Relaxed surfaces of LiNiSbO4 (Imma)

Miller indices refer to the conventional cell with roughly a = 6.1 Å, b = 6.2 Å, c = 8.6 Å. A slab's termination, or an adsorbate's site, needn't be the most stable one. Unless it was free, the lattice is the bulk crystal's, which may come from another functional.

A (110) slab with OH added as an adsorbate (1 H, 8 Li, 8 Ni, 33 O and 8 Sb atoms, net moment 1 μB), relaxed in r2SCAN with the first 29 atoms held:
58
Lattice="8.5236 0 0 0 8.556 0 0 0 22.8317" pbc="T T F"
Li 6.022 1.705 6.619
O 1.895 0.179 6.795
O 6.133 4.323 6.794
O 8.484 2.008 6.923
O 6.598 8.46 6.935
Ni 2.019 2.16 7.027
O 2.336 4.13 7.018
O 4.364 6.307 6.95
Ni 6.336 6.398 7.024
Sb 0.021 0.097 7.101
O 4.208 2.27 7.081
Sb 4.245 4.415 7.112
O 8.419 6.595 7.097
Li 3.056 7.431 7.821
Li 7.446 3.283 7.977
O 2.273 2.167 9.04
O 6.553 6.428 9.03
O 6.168 1.96 9.1
Sb 4.217 2.051 9.085
O 4.205 4.095 9.098
Ni 2.105 4.212 9.132
Sb 8.507 6.351 9.088
O 8.46 8.395 9.088
Ni 6.347 8.462 9.107
O 4.253 0.024 9.193
O 0.018 4.316 9.209
O 1.923 6.256 9.183
Li 1.177 0.964 10.167
Li 5.439 5.247 10.163
O 4.268 1.901 11.121
O 0.002 6.172 11.139
Ni 6.404 1.998 11.232
Sb 8.507 4.106 11.247
O 1.929 4.26 11.185
Ni 2.079 6.292 11.195
Sb 4.235 8.442 11.225
O 6.17 8.498 11.164
O 8.482 2.112 11.331
O 6.552 4.06 11.287
O 4.19 6.391 11.271
O 2.28 8.307 11.256
Li 3.101 3.015 12.397
Li 7.336 7.388 12.377
Sb 4.254 6.133 13.242
O 4.021 8.229 13.24
Ni 2.067 8.391 13.248
O 6.593 2.081 13.261
O 8.478 3.997 13.258
Ni 6.275 4.082 13.275
O 1.955 1.679 13.371
O 4.259 4.24 13.413
O 2.27 6.448 13.384
O 0.225 8.435 13.354
Sb 8.517 1.854 13.471
O 6.142 6.115 13.529
Li 0.876 5.397 14.054
O 8.513 2.081 15.414
H 7.601 2.005 15.716

A (110) slab (8 Li, 8 Ni, 32 O and 8 Sb atoms), relaxed in r2SCAN with the first 29 atoms held:
56
Lattice="8.5236 0 0 0 8.556 0 0 0 22.8317" pbc="T T F"
Li 6.022 1.705 6.619
O 1.895 0.179 6.795
O 6.133 4.323 6.794
O 8.484 2.008 6.923
O 6.598 8.46 6.935
Ni 2.019 2.16 7.027
O 2.336 4.13 7.018
O 4.364 6.307 6.95
Ni 6.336 6.398 7.024
Sb 0.021 0.097 7.101
O 4.208 2.27 7.081
Sb 4.245 4.415 7.112
O 8.419 6.595 7.097
Li 3.056 7.431 7.821
Li 7.446 3.283 7.977
O 2.273 2.167 9.04
O 6.553 6.428 9.03
O 6.168 1.96 9.1
Sb 4.217 2.051 9.085
O 4.205 4.095 9.098
Ni 2.105 4.212 9.132
Sb 8.507 6.351 9.088
O 8.46 8.395 9.088
Ni 6.347 8.462 9.107
O 4.253 0.024 9.193
O 0.018 4.316 9.209
O 1.923 6.256 9.183
Li 1.177 0.964 10.167
Li 5.439 5.247 10.163
O 4.28 1.895 11.12
O 8.514 6.188 11.136
O 6.184 8.511 11.147
Ni 6.367 1.999 11.198
O 8.467 2.116 11.232
Sb 8.479 4.16 11.245
O 1.906 4.252 11.23
Ni 2.085 6.306 11.222
O 4.198 6.372 11.242
Sb 4.245 8.416 11.241
O 6.535 4.044 11.29
O 2.291 8.339 11.3
Li 3.184 2.93 12.352
Li 7.317 7.337 12.51
Sb 8.507 1.796 13.218
O 8.468 3.942 13.249
Sb 4.281 6.114 13.229
O 4.156 8.173 13.233
O 6.597 2.081 13.311
Ni 6.281 4.052 13.303
Ni 2.074 8.37 13.306
O 4.22 4.203 13.406
O 2.335 6.307 13.395
O 0.101 8.461 13.381
O 1.871 1.889 13.536
O 6.155 6.034 13.534
Li 1.761 4.505 13.71

A (110) slab (8 Li, 8 Ni, 32 O and 8 Sb atoms), relaxed in HSE06+D4 with the first 29 atoms held:
56
Lattice="8.5236 0 0 0 8.556 0 0 0 22.8317" pbc="T T F"
Li 6.022 1.705 6.619
O 1.895 0.179 6.795
O 6.133 4.323 6.794
O 8.484 2.008 6.923
O 6.598 8.46 6.935
Ni 2.019 2.16 7.027
O 2.336 4.13 7.018
O 4.364 6.307 6.95
Ni 6.336 6.398 7.024
Sb 0.021 0.097 7.101
O 4.208 2.27 7.081
Sb 4.245 4.415 7.112
O 8.419 6.595 7.097
Li 3.056 7.431 7.821
Li 7.446 3.283 7.977
O 2.273 2.167 9.04
O 6.553 6.428 9.03
O 6.168 1.96 9.1
Sb 4.217 2.051 9.085
O 4.205 4.095 9.098
Ni 2.105 4.212 9.132
Sb 8.507 6.351 9.088
O 8.46 8.395 9.088
Ni 6.347 8.462 9.107
O 4.253 0.024 9.193
O 0.018 4.316 9.209
O 1.923 6.256 9.183
Li 1.177 0.964 10.167
Li 5.439 5.247 10.163
O 4.271 1.891 11.103
O 8.508 6.183 11.114
O 6.17 8.517 11.142
Ni 6.367 2.005 11.18
O 8.474 2.13 11.202
Sb 8.477 4.167 11.221
O 1.894 4.258 11.221
Ni 2.083 6.314 11.2
O 4.204 6.385 11.21
Sb 4.243 8.422 11.22
O 6.548 4.05 11.264
O 2.303 8.347 11.274
Li 3.18 2.939 12.33
Li 7.299 7.365 12.514
Sb 8.521 1.809 13.166
O 8.484 3.942 13.207
Sb 4.284 6.114 13.174
O 4.16 8.156 13.195
O 6.633 2.088 13.303
Ni 6.283 4.062 13.276
O 4.225 4.216 13.347
Ni 2.075 8.372 13.28
O 0.099 8.485 13.339
O 2.355 6.299 13.374
O 1.865 1.908 13.507
O 6.139 6.053 13.515
Li 1.754 4.519 13.64

A (110) slab with OH added as an adsorbate (1 H, 8 Li, 8 Ni, 33 O and 8 Sb atoms, net moment 1 μB), relaxed in HSE06+D4 with the first 29 atoms held:
58
Lattice="8.5236 0 0 0 8.556 0 0 0 22.8317" pbc="T T F"
Li 6.022 1.705 6.619
O 1.895 0.179 6.795
O 6.133 4.323 6.794
O 8.484 2.008 6.923
O 6.598 8.46 6.935
Ni 2.019 2.16 7.027
O 2.336 4.13 7.018
O 4.364 6.307 6.95
Ni 6.336 6.398 7.024
Sb 0.021 0.097 7.101
O 4.208 2.27 7.081
Sb 4.245 4.415 7.112
O 8.419 6.595 7.097
Li 3.056 7.431 7.821
Li 7.446 3.283 7.977
O 2.273 2.167 9.04
O 6.553 6.428 9.03
O 6.168 1.96 9.1
Sb 4.217 2.051 9.085
O 4.205 4.095 9.098
Ni 2.105 4.212 9.132
Sb 8.507 6.351 9.088
O 8.46 8.395 9.088
Ni 6.347 8.462 9.107
O 4.253 0.024 9.193
O 0.018 4.316 9.209
O 1.923 6.256 9.183
Li 1.177 0.964 10.167
Li 5.439 5.247 10.163
O 4.265 1.899 11.1
O 8.518 6.167 11.118
Ni 6.412 1.998 11.212
Sb 8.51 4.113 11.229
O 1.92 4.268 11.175
Ni 2.072 6.301 11.175
O 4.186 6.409 11.249
O 2.288 8.318 11.229
Sb 4.228 8.452 11.203
O 6.152 8.497 11.161
O 8.492 2.127 11.308
O 6.568 4.07 11.278
Li 3.092 3.024 12.344
Li 7.319 7.404 12.38
O 6.62 2.081 13.243
O 0.014 3.98 13.229
Sb 4.231 6.164 13.202
O 4.012 8.235 13.201
Ni 2.06 8.408 13.211
O 1.963 1.68 13.312
Ni 6.232 4.083 13.284
O 0.233 8.464 13.298
Sb 0.013 1.867 13.42
O 4.192 4.283 13.392
O 2.274 6.469 13.392
O 6.091 6.153 13.538
Li 1.046 5.245 14.073
O 0.033 2.09 15.356
H 7.662 1.976 15.687
